Relaxed structures: amorphous Ta61Ti26La13 oxide

A learned potential made each cell by melting and quenching, and DFT then relaxed it at 0 K.

A cell of the glass, with its volume free (La4O67Ta18Ti8), relaxed in r2SCAN+rVV10:
97
Lattice="10.813 0 0 0 10.813 0 0 0 10.813" pbc="T T T"
O 8.865 4.272 0.016
Ta 2.029 9.537 0.315
Ti 10.806 4.184 0.525
Ta 3.18 5.974 0.522
Ti 9.693 9.378 0.455
O 6.287 3.975 0.598
O 1.266 5.486 0.844
O 0.555 10.707 0.911
O 4.738 7.038 1.007
O 1.012 2.745 1.149
O 3.693 4.225 1.077
O 7.47 6.438 1.218
O 2.42 7.978 1.22
O 3.002 0.053 1.378
O 9.745 7.976 1.501
O 5.315 1.57 1.623
Ta 7.948 4.693 1.782
O 8.808 10.339 1.78
O 5.468 9.23 1.899
O 8.253 2.561 1.963
Ta 1.483 1.257 2.113
O 9.988 4.64 2.091
Ta 4.95 3.319 2.159
Ti 4.794 10.791 2.47
O 3.132 2.214 2.727
O 3.009 6.188 2.688
Ta 8.664 1.042 2.834
La 0.493 6.628 2.837
Ta 4.176 7.709 2.791
O 6.49 4.205 2.958
O 6.8 0.264 3.132
O 10.555 1.346 3.096
La 7.62 8.12 3.095
O 0.793 8.993 3.259
O 8.513 5.874 3.534
O 3.562 9.422 3.488
O 5.562 7.137 3.781
O 1.893 0.588 3.966
O 4.53 3.474 4.188
O 4.746 0.675 4.347
Ti 1.829 9.525 4.465
O 8.606 0.463 4.81
Ta 3.285 1.964 4.799
O 1.759 3.197 4.8
O 9.206 3.292 4.895
O 0.105 5.502 4.987
O 2.415 7.678 4.977
O 9.115 8.108 4.961
Ta 6.634 0.503 5.074
Ta 8.828 5.018 5.243
O 6.416 9.3 5.163
O 6.707 2.368 5.337
La 10.758 1.569 5.65
O 6.957 5.05 5.656
Ti 5.668 3.779 5.814
O 0.391 9.878 5.838
Ta 1.422 4.645 6.054
O 3.293 5.34 6.087
O 2.344 0.832 6.216
O 4.237 2.461 6.411
Ta 9.531 9.092 6.452
O 3.786 9.352 6.55
Ta 3.068 7.234 6.663
O 6.013 0.242 6.913
Ta 5.683 9.009 6.936
O 0.64 3.404 7.127
O 9.238 5.299 7.123
O 4.97 7.229 7.19
O 1.444 6.171 7.347
O 7.713 8.912 7.325
O 9.141 0.067 7.483
O 5.954 3.553 7.721
O 10.154 7.927 7.715
O 1.892 8.463 7.714
Ta 2.411 10.487 7.748
O 8.886 2.668 8.066
Ti 5.208 1.815 8.163
O 0.835 0.566 8.385
O 3.799 0.683 8.361
Ta 9.057 4.419 8.814
Ta 7.731 10.383 8.838
Ti 10.134 1.537 8.945
Ta 0.721 7.181 8.906
O 5.939 9.301 8.854
O 7.332 5.223 9.116
O 6.711 1.069 9.166
O 10.484 5.722 9.475
O 4.637 2.689 9.643
Ti 5.686 4.153 9.634
O 2.932 9.651 9.582
O 10.66 3.098 9.712
O 2.376 6.749 9.729
O 4.58 5.559 9.82
O 9.211 0.409 10.008
La 6.396 7.266 10.112
O 0.413 8.694 10.163
O 8.193 8.971 10.173

A cell of the glass, with its volume free (La4O72Ta20Ti8), relaxed in r2SCAN+rVV10:
104
Lattice="11.0636 0 0 0 11.0636 0 0 0 11.0636" pbc="T T T"
O 6.757 9.855 0.049
O 7.726 1.42 0.162
Ta 1.969 10.198 0.275
O 9.07 3.405 0.538
O 6.396 4.776 0.634
Ta 9.874 1.672 0.831
O 3.849 6.36 0.793
Ta 6.877 2.97 0.933
O 2.981 8.675 0.981
O 6.446 7.344 1.135
O 0.761 6.896 1.173
O 3.048 0.711 1.281
O 0.504 1.949 1.416
O 5.388 1.937 1.354
O 8.82 5.777 1.678
Ti 5.206 5.718 1.774
O 1.015 10.509 1.845
O 8.839 9.041 1.89
Ta 2.411 7.073 2.119
O 9.016 0.742 2.245
Ta 7.943 7.417 2.235
O 4.268 4.224 2.282
O 7.535 3.382 2.684
Ta 1.808 1.013 2.814
Ta 8.027 10.391 3.083
O 4.208 6.796 3.208
O 6.253 10.976 3.202
O 1.678 5.594 3.309
O 6.634 6.073 3.336
O 1.9 2.885 3.428
O 10.319 4.063 3.439
O 1.958 8.317 3.4
Ta 8.574 4.744 3.538
O 3.933 1.502 3.596
O 7.117 8.546 3.635
O 0.189 0.838 3.796
Ti 3.901 3.352 3.768
O 9.004 6.658 4.039
O 4.627 9.134 4.197
O 2.568 10.751 4.157
Ta 0.909 4.317 4.432
O 5.562 3.452 4.469
Ta 5.552 7.472 4.457
Ta 4.686 11.027 4.484
O 8.852 10.535 4.713
O 8.604 2.041 4.971
Ta 1.502 9.273 5.036
O 0.074 8.008 5.122
O 2.995 4.167 5.284
O 7.952 4.491 5.279
Ta 10.24 1.089 5.4
O 6.21 0.956 5.483
Ta 6.895 2.743 5.63
O 0.162 2.724 5.714
O 11.031 5.359 5.723
Ti 9.832 6.988 5.726
O 0.38 10.535 5.924
O 4.894 6.351 5.956
O 6.289 8.341 6.068
O 4.209 10.876 6.306
O 2.496 8.606 6.412
O 8.995 8.378 6.665
O 5.399 3.331 6.943
La 7.528 10.288 6.861
Ta 3.783 4.744 6.972
O 2.332 5.978 7.097
O 9.612 0.766 7.175
O 7.726 2.926 7.436
O 9.315 6.121 7.458
La 10.024 3.873 7.595
Ti 5.542 7.481 7.572
O 2.118 0.708 7.701
O 2.898 3.572 8.043
Ta 2.068 7.528 8.178
O 5.25 9.409 8.216
Ta 3.759 10.711 8.176
O 5.338 5.313 8.315
O 0.141 7.885 8.343
Ti 8.884 7.605 8.453
La 0.091 10.512 8.483
Ta 6.421 3.79 8.624
O 4.013 7.34 8.579
O 7.038 7.433 8.609
O 6.997 0.498 8.74
O 4.293 1.306 8.895
O 0.328 2.568 8.86
O 2.446 9.391 8.864
O 8.818 9.563 8.94
Ti 2.01 2.121 8.963
O 7.997 4.597 9.374
O 1.852 6.695 9.851
O 1.518 0.551 10.139
O 5.813 2.822 10.116
O 10.68 5.108 10.126
Ta 7.92 10.852 10.123
O 9.29 7.141 10.329
O 9.87 0.428 10.472
Ti 0.233 7.238 10.52
O 3.962 10.583 10.455
O 2.945 2.724 10.618
La 4.947 8.393 10.645
O 0.512 9.079 10.675
Ti 9.113 5.207 10.789
Ta 4.234 1.488 10.901

A cell of the glass, with its volume free (La4O67Ta18Ti8), relaxed in r2SCAN+rVV10:
97
Lattice="10.996 0 0 0 10.996 0 0 0 10.996" pbc="T T T"
Ta 10.136 2.115 0.109
O 0.955 2.599 0.08
Ta 8.865 8.383 0.224
O 10.187 4.355 0.503
O 6.073 8.172 0.51
Ta 6.344 10.115 0.614
O 5.649 3.793 0.769
Ti 6.752 2.324 0.921
O 1.303 10.69 0.931
O 8.486 2.693 1.06
O 2.134 7.869 1.185
Ta 3.928 4.485 1.341
O 3.314 2.446 1.409
O 4.672 6.223 1.356
O 8.067 9.804 1.362
O 2.049 5.232 1.517
O 8.316 7.136 1.686
O 10.253 1.103 1.844
Ta 0.326 4.632 2.004
Ti 6.29 7.004 2.043
O 5.344 10.622 2.079
O 6.623 1.775 2.58
O 10.888 6.462 2.62
Ti 0.527 10.918 2.565
O 1.045 3.105 2.818
Ta 1.559 7.692 2.884
O 0.393 9.153 3.005
O 9.643 4.402 3.14
O 7.047 5.685 3.17
Ta 2.821 2.216 3.293
O 3.779 4.209 3.304
O 5.766 8.074 3.255
O 2.054 0.546 3.394
Ta 8.883 6.149 3.449
La 8.774 2.06 3.617
O 3.115 8.414 3.686
Ti 5.767 0.33 3.862
O 7.51 10.404 3.912
O 9.16 8.054 4.045
O 4.466 1.766 4.232
O 1.939 6.146 4.2
O 10.472 0.446 4.465
Ti 4.51 8.347 4.856
O 4.931 10.119 4.906
O 2.32 3.131 4.954
Ta 3.21 5.06 4.991
O 4.699 6.236 5.001
O 6.436 4.006 5.11
Ta 8.024 9.068 5.061
O 6.792 1.335 5.182
O 8.458 5.943 5.274
O 9.251 3.224 5.561
Ti 6.605 5.873 5.64
O 6.601 7.999 5.68
O 1.007 9.538 5.811
Ti 5.729 2.613 5.879
Ta 10.863 0.049 6.255
O 3.384 8.092 6.332
O 9.064 9.901 6.43
O 4.225 3.939 6.451
O 1.274 1.331 6.589
O 1.925 4.778 6.6
Ta 2.571 2.691 6.862
O 4.112 1.639 7.13
O 9.673 1.32 7.283
Ta 8.87 3.114 7.306
O 6.4 5.673 7.326
Ta 1.956 8.87 7.324
O 6.992 2.792 7.503
O 1.154 7.148 7.623
O 3.278 10.205 7.73
O 9.423 4.86 7.833
O 6.047 10.976 7.959
O 0.352 10.175 8.133
Ta 1.812 5.547 8.383
O 2.176 3.341 8.614
La 8.199 10.989 8.586
Ta 4.428 0.29 8.737
La 5.462 4.332 8.981
O 3.48 6.196 8.955
O 9.438 2.864 9.418
O 2.01 8.856 9.473
O 0.432 5.337 9.556
O 2.292 0.684 9.701
O 4.47 2.016 9.71
Ta 9.351 5.025 9.748
O 7.527 4.637 9.934
O 7.795 9.22 9.911
O 9.107 6.837 10.092
Ta 0.884 10.277 10.084
O 10.224 0.49 10.152
O 4.775 10.097 10.26
Ti 2.696 2.419 10.389
O 3.378 4.235 10.548
La 3.806 7.869 10.659
O 6.864 0.833 10.764
O 10.577 8.992 10.919

A cell of the glass, with its volume free (La4O67Ta18Ti8), relaxed in r2SCAN+rVV10:
97
Lattice="11.0576 0 0 0 11.0576 0 0 0 11.0576" pbc="T T T"
O 5.881 1.994 0.373
La 2.806 1.409 0.52
O 2.126 10.066 0.603
O 11.002 4.155 0.731
O 3.491 7.803 0.948
O 10.706 9.574 0.906
La 6.327 10.732 0.985
Ti 6.858 4.806 1.136
Ti 2.59 6.248 1.177
O 8.563 4.942 1.465
O 9.206 7.569 1.633
O 3.554 4.758 1.68
Ta 10.271 5.791 1.916
O 0.989 6.531 1.94
O 6.209 6.256 1.979
O 8.275 10.191 2.022
O 4.247 11.004 2.078
O 6.109 3.64 2.325
Ta 0.983 9.987 2.255
O 1.121 0.762 2.377
O 3.464 2.218 2.689
Ti 8.809 8.896 3.011
Ta 4.411 3.866 3.154
O 10.498 4.305 3.26
O 2.194 9.069 3.297
O 7.165 8.19 3.529
O 10.6 9.536 3.583
O 6.175 0.251 3.847
Ta 4.402 0.721 3.818
O 10.003 6.653 3.766
Ta 6.378 6.511 3.942
La 1.014 2.383 4.13
O 4.746 7.851 4.157
O 2.66 4.022 4.298
O 4.958 5.254 4.348
O 2.318 6.494 4.289
O 7.857 5.427 4.422
O 5.037 2.596 4.646
Ti 3.05 8.04 4.68
Ta 9.815 5.13 4.895
O 8.527 9.618 4.869
O 3.967 10.197 4.941
O 0.665 0.15 5.188
O 2.891 1.287 5.156
O 10.085 3.044 5.352
La 6.245 9.544 5.501
Ta 10.205 10.095 5.544
O 0.496 5.351 5.704
Ta 2.408 5.148 5.783
O 7.452 2.717 5.89
O 6.27 7.055 5.966
O 2.01 8.942 6.25
Ta 2.469 10.82 6.253
O 9.275 0.457 6.506
Ta 5.688 3.003 6.505
O 3.419 6.713 6.469
O 4.175 4.346 6.644
O 5.437 1.098 6.743
Ta 9.133 2.3 6.784
O 1.783 3.353 6.783
O 9.122 5.007 6.819
O 10.574 8.795 6.769
Ti 5.146 6.098 7.022
O 6.503 4.73 7.356
O 3.809 10.576 7.635
O 1.399 0.507 7.656
O 6.64 9.346 7.839
Ti 0.946 8.311 7.989
O 10.525 2.356 8.13
O 0.842 6.546 8.101
Ta 1.418 2.336 8.317
O 8.095 2.939 8.343
Ta 8.191 4.987 8.441
Ta 4.81 0.824 8.621
O 5.549 2.685 8.559
O 5.314 6.905 8.641
O 8.023 6.808 8.963
O 3.213 1.897 9.065
O 2.486 8.617 9.122
Ta 6.643 8.192 9.207
O 6.585 0.542 9.442
O 1.147 3.973 9.359
O 10.823 8.704 9.352
O 9.78 4.62 9.469
Ti 0.526 5.629 9.674
Ta 7.046 2.396 10.035
O 6.974 4.406 10.264
O 4.156 10.923 10.323
O 0.767 1.761 10.351
O 8.028 8.994 10.446
Ti 10.488 3.039 10.482
O 2.063 6.059 10.551
O 5.414 8.811 10.565
Ta 3.427 9.108 10.625
O 8.791 2.226 10.807
O 10.438 6.566 10.938
Ta 9.761 8.388 10.901

A cell of the glass, with its volume free (La4O72Ta20Ti8), relaxed in r2SCAN+rVV10:
104
Lattice="11.422 0 0 0 11.422 0 0 0 11.422" pbc="T T T"
Ta 4.148 11.367 0.025
O 4.514 7.698 0.079
O 6.042 5.49 0.494
O 8.576 4.508 0.621
O 6.041 11.258 0.607
O 11.406 1.842 0.776
O 8.945 0.954 0.854
O 3.188 1.194 0.854
O 11.37 9.755 0.895
O 3.456 9.862 0.995
La 8.407 6.777 1.243
O 6.592 2.583 1.277
La 1.952 3.22 1.425
O 2.148 7.593 1.398
Ta 7.259 0.854 1.556
O 8.57 9.319 1.889
O 4.314 3.733 2.102
O 0.169 4.779 2.14
Ta 3.788 8.16 2.062
Ta 10.589 1.654 2.45
O 10.556 7.48 2.386
O 5.621 9.078 2.429
Ta 10.421 9.425 2.394
O 4.361 6.502 2.856
O 9.034 5.439 3.155
O 7.271 11.345 3.174
O 10.329 11.313 3.152
O 0.645 2.185 3.303
O 9.139 2.588 3.271
O 7.433 7.418 3.346
Ta 10.908 5.817 3.414
Ta 7.124 9.408 3.411
Ta 4.423 4.713 3.565
O 3.12 8.891 3.706
O 2.482 4.601 3.883
O 0.202 9.458 4.005
O 6.278 5.034 4.246
O 1.103 6.673 4.334
Ti 7.752 5.983 4.497
Ti 1.595 8.43 4.542
O 9.055 9.379 4.453
O 6.829 2.203 4.586
Ti 8.508 2.551 5.03
O 4.388 3.288 4.989
O 11.185 4.631 5.076
O 9.851 6.827 5.174
O 6.489 9.598 5.223
Ti 10.467 11.026 5.184
O 9.323 0.95 5.503
O 8.744 4.428 5.486
Ta 1.719 4.867 5.595
O 0.5 0.474 5.756
O 7.478 7.275 5.975
Ti 9.085 8.328 5.971
Ta 5.677 2.568 6.108
O 1.695 3.112 6.235
O 4.698 7.777 6.26
O 1.495 8.607 6.304
O 3.237 5.64 6.41
O 10.218 9.806 6.631
Ta 10.038 5.376 6.663
O 5.086 0.98 6.796
Ta 6.187 8.727 6.908
O 7.548 2.711 6.981
O 0.612 6.049 7
Ta 1.509 1.391 7.132
O 2.54 11.222 7.333
O 5.398 3.926 7.489
O 9.911 7.213 7.635
O 8.345 5.327 7.739
Ti 4.059 6.756 7.661
O 8.078 9.025 7.677
Ti 1.033 7.809 7.858
O 5.317 10.073 7.898
O 10.663 4.154 8.03
Ta 4.147 0.097 8.348
O 3.197 2.028 8.271
Ti 7.133 3.834 8.427
O 2.818 7.82 8.392
O 0.353 1.509 8.489
O 5.796 7.433 8.476
O 2.123 4.484 8.638
Ta 9.825 9.693 8.624
O 0.315 9.292 8.746
Ta 3.826 3.649 9.23
Ta 8.593 6.75 9.214
Ta 0.46 5.03 9.311
O 4.321 5.648 9.316
O 9.572 11.307 9.352
O 7.126 5.38 9.695
O 0.854 6.857 9.657
O 8.083 3.006 9.838
O 5.701 3.406 9.844
O 4.978 0.858 9.863
O 9.458 8.436 9.938
O 3.161 10.6 9.899
O 9.841 5.813 10.069
La 10.208 2.006 10.216
Ta 5.602 6.696 10.42
O 7.324 7.569 10.634
O 0.435 3.95 10.749
O 3.225 3.48 10.879
La 1.706 8.823 10.935
Ta 7.011 3.893 11.36

A cell of the glass, with its volume free (La4O67Ta18Ti8), relaxed in r2SCAN+rVV10:
97
Lattice="10.9417 0 0 0 10.9417 0 0 0 10.9417" pbc="T T T"
O 5.539 0.286 0.121
O 10.726 0.373 0.098
O 10.567 2.995 0.182
Ta 0.975 6.081 0.317
O 7.884 7.156 0.67
Ta 1.437 2.624 0.771
Ta 4.025 6.929 0.879
O 8.184 1.818 1.021
O 10.149 9.144 0.955
Ta 9.147 0.032 1.212
O 10.333 6.421 1.325
Ta 4.908 1.596 1.401
Ti 8.817 3.542 1.426
O 1.531 4.448 1.354
O 4.583 5.244 1.404
O 3.493 2.815 1.552
O 8.001 9.519 1.858
Ta 9.084 7.805 2.031
O 1.363 1.313 2.138
O 2.34 6.921 2.053
O 5.169 7.993 2.058
O 3.872 0.321 2.438
O 7.647 4.359 2.535
O 10.227 3.53 2.646
O 9.615 0.534 2.934
O 5.956 1.639 2.922
La 3.284 4.637 3.254
O 7.72 7.233 3.442
O 10.4 7.818 3.45
Ti 1.224 7.535 3.574
O 1.745 9.277 3.6
O 6.116 9.783 3.624
Ti 2.272 0.893 3.673
Ti 6.031 7.853 3.711
O 5.471 6.018 3.862
Ti 5.184 0.224 3.973
O 0.941 5.484 4.027
Ta 7.044 5.033 4.307
O 2.783 2.484 4.398
Ta 10.61 4.121 4.374
O 3.487 10.749 4.737
Ti 9.29 0.526 4.777
O 9.057 4.967 4.76
O 6.226 3.476 4.856
O 1.022 0.356 4.997
O 10.25 2.251 4.985
O 9.263 9.662 5.05
O 7.693 1.229 5.133
O 1.893 7.611 5.363
O 3.263 4.932 5.512
O 5.546 8.2 5.559
Ta 2.081 9.561 5.573
O 5.585 0.277 5.948
O 0.832 3.729 6.087
O 7.058 5.861 6.082
Ta 6.551 2.166 6.426
Ta 3.036 3.367 6.472
Ta 0.375 1.761 6.603
O 9.903 0.455 6.747
O 9.996 7.436 6.764
O 0.706 9.494 6.82
Ta 5.795 9.528 6.813
O 4.794 2.857 6.944
Ta 9.623 9.208 6.879
O 3.532 9.539 6.947
O 2.195 1.598 6.963
O 7.751 3.363 7.025
La 1.014 6.084 7.162
O 7.626 9.404 7.167
Ti 7.733 5.268 7.618
O 9.569 4.884 7.936
O 2.654 4.312 8.034
O 6.469 1.208 8.235
O 10.934 2.459 8.34
O 2.609 7.37 8.286
O 5.281 9.169 8.641
O 6.501 4.7 8.938
O 7.903 6.754 8.867
Ta 3.277 8.932 8.864
O 9.948 9.415 8.882
O 8.467 2.467 9.392
Ta 9.942 3.669 9.368
O 1.887 10.148 9.374
La 4.184 4.209 9.806
O 0.351 5.164 9.763
Ta 7.038 1.431 10.006
O 2.424 2.432 10.215
Ta 0.239 9.62 10.2
Ti 7.253 5.911 10.261
O 8.003 10.758 10.43
O 2.824 6.017 10.544
O 5.538 6.666 10.493
O 0.928 7.871 10.534
O 3.845 8.6 10.684
O 8.598 4.592 10.817
O 5.82 2.727 10.877
La 6.377 9.005 10.902
